Relaxed structures from a DFT study of gaseous Ni(OAc)2; name: bis(acetato)nickel

They can include metastable forms and fragments. An ion may have rearranged or come apart. Learned potentials proposed many of the starting structures.

The neutral form of Ni(OAc)2 (4 C, 6 H, 1 Ni and 4 O atoms, triplet), relaxed in ωB97X-D3(BJ):
15
pbc="F F F"
Ni -0.022 -0.318 -0.673
O -0.422 -1.369 1.018
C -1.601 -1.528 0.578
C -2.652 -2.229 1.386
O -1.877 -1.039 -0.571
H -3.355 -2.752 0.725
H -2.189 -2.922 2.1
H -3.213 -1.466 1.949
O 1.813 0.178 -1.272
C 1.59 1.379 -0.894
C 2.665 2.421 -0.98
O 0.443 1.644 -0.419
H 3.314 2.313 -0.097
H 3.279 2.259 -1.875
H 2.228 3.428 -0.976

The cation of Ni(OAc)2 (4 C, 6 H, 1 Ni and 4 O atoms, charge +1, doublet), relaxed in ωB97X-D3(BJ):
15
pbc="F F F"
Ni 0.006 0.004 0.003
O -0.568 -0.285 1.741
C 0.131 -1.367 1.783
C 0.234 -2.251 2.958
O 0.749 -1.557 0.669
H 1.09 -1.905 3.562
H 0.428 -3.284 2.637
H -0.677 -2.177 3.567
O 0.577 0.292 -1.737
C -0.126 1.37 -1.781
C -0.239 2.247 -2.96
O -0.741 1.563 -0.665
H -1.089 1.887 -3.564
H -0.447 3.279 -2.645
H 0.674 2.183 -3.568

The anion of Ni(OAc)2 (4 C, 6 H, 1 Ni and 4 O atoms, charge -1, doublet), relaxed in ωB97X-D3(BJ):
15
pbc="F F F"
Ni 0.001 -0.005 -0.002
O 1.905 -0.931 0.276
C 2.441 0.206 0.159
C 3.961 0.317 0.224
O 1.764 1.252 -0.038
H 4.396 -0.553 0.736
H 4.355 0.351 -0.805
H 4.256 1.249 0.728
O -1.764 -1.263 0.036
C -2.441 -0.218 -0.161
C -3.961 -0.318 -0.222
O -1.903 0.919 -0.281
H -4.37 0.437 -0.908
H -4.366 -0.117 0.784
H -4.274 -1.327 -0.526
